Relaxed crystal structures

Sb2SeS2 (Pnma), relaxed in r2SCAN+rVV10:
{"group": "Pnma", "cell": {"a": 11.817, "b": 3.899, "c": 11.404}, "sites": [["Sb", "4c", 0.5299, 0.25, 0.179], ["Sb", "4c", 0.642, 0.75, 0.4667], ["Se", "4c", 0.6299, 0.75, 0.0594], ["S", "4c", 0.6983, 0.25, 0.3151], ["S", "4c", 0.4511, 0.75, 0.3796]]}

Sb2SeS2 (Cm), relaxed in r2SCAN+rVV10:
{"group": "Cm", "cell": {"a": 6.662, "b": 12.323, "c": 4.29, "beta": 123.42}, "sites": [["Sb", "4b", 0.126, 0.3435, 0.377], ["Se", "2a", 0.4983, 0, 0.8747], ["S", "4b", 0.1858, 0.1933, 0.0445]]}

Sb2SeS2 (P21), relaxed in r2SCAN+rVV10:
{"group": "P2_1", "cell": {"a": 12.324, "b": 4.389, "c": 5.741, "beta": 114.01}, "sites": [["Sb", "2a", 0.8703, 0.4967, 0.7854], ["Sb", "2a", 0.5594, 0.5, 0.7985], ["S", "2a", 1.0114, 0.1087, 0.7608], ["S", "2a", 0.3997, 0.1296, 0.7578], ["Se", "2a", 0.744, 0.1375, -0.041]]}

Sb2SeS2 (P21), relaxed in r2SCAN+rVV10:
{"group": "P2_1", "cell": {"a": 11.49, "b": 4.457, "c": 5.959, "beta": 110.41}, "sites": [["Sb", "2a", 0.8797, 0.4967, 0.7756], ["Sb", "2a", 0.55, 0.5079, 0.7723], ["S", "2a", 0.0372, 0.1112, 0.7901], ["Se", "2a", 0.3772, 0.1307, 0.7731], ["S", "2a", 0.7251, 0.1478, 0.8468]]}

Sb2SeS2 (P21), relaxed in r2SCAN+rVV10:
{"group": "P2_1", "cell": {"a": 11.575, "b": 4.425, "c": 5.893, "beta": 110.9}, "sites": [["Sb", "2a", 0.8686, 0.5063, 0.7658], ["Sb", "2a", 0.5448, 0.4967, 0.7771], ["Se", "2a", 1.0365, 0.1094, 0.7678], ["S", "2a", 0.3878, 0.1234, 0.7865], ["S", "2a", 0.7209, 0.1441, -0.1461]]}

Sb2SeS2 (P21), relaxed in r2SCAN:
{"group": "P2_1", "cell": {"a": 11.632, "b": 4.722, "c": 5.984, "beta": 110.52}, "sites": [["Sb", "2a", 0.8698, 0.5063, 0.7841], ["Sb", "2a", 0.5488, 0.4975, 0.7915], ["Se", "2a", 0.0288, 0.128, 0.7657], ["S", "2a", 0.3953, 0.136, 0.7863], ["S", "2a", 0.7262, 0.1765, 0.8832]]}

Sb2SeS2 (P21), relaxed in r2SCAN+rVV10:
{"group": "P2_1", "cell": {"a": 11.844, "b": 4.184, "c": 5.973, "beta": 112.46}, "sites": [["Sb", "2a", 0.1223, 0.5144, 0.9235], ["Sb", "2a", 0.462, 0.5, 0.2256], ["Se", "2a", 0.9427, 0.1043, 0.7096], ["S", "2a", 0.6172, 0.101, 0.2141], ["S", "2a", 0.2879, 0.1331, 0.1898]]}

Sb2SeS2 (C2), relaxed in r2SCAN+rVV10:
{"group": "C2", "cell": {"a": 11.998, "b": 4.158, "c": 11.72, "beta": 114.78}, "sites": [["Sb", "4c", 0.1025, 0, 0.4204], ["Sb", "4c", 0.1846, 0.9952, 0.8507], ["Se", "4c", 0.0208, 0.6163, 0.2244], ["S", "4c", 0.1546, 0.0848, 0.0443], ["S", "4c", 0.2048, 0.5998, 0.5999]]}

Sb4SeS5 (P1), relaxed in r2SCAN+rVV10:
{"group": "P1", "cell": {"a": 11.756, "b": 4.2, "c": 5.924, "alpha": 89.39, "beta": 112.18, "gamma": 89.75}, "sites": [["Sb", "1a", 0.1205, 0.5144, 0.9253], ["Sb", "1a", 0.8831, -0.0082, 0.0844], ["Sb", "1a", 0.4607, 0.4903, 0.2351], ["Sb", "1a", 0.5397, 0.9953, 0.7838], ["Se", "1a", 0.942, 0.108, 0.7085], ["S", "1a", 0.053, 0.5948, 0.2701], ["S", "1a", 0.6175, 0.0922, 0.2245], ["S", "1a", 0.3832, 0.6006, 0.7929], ["S", "1a", 0.2853, 0.1297, 0.1977], ["S", "1a", 0.715, 0.6264, 0.8223]]}
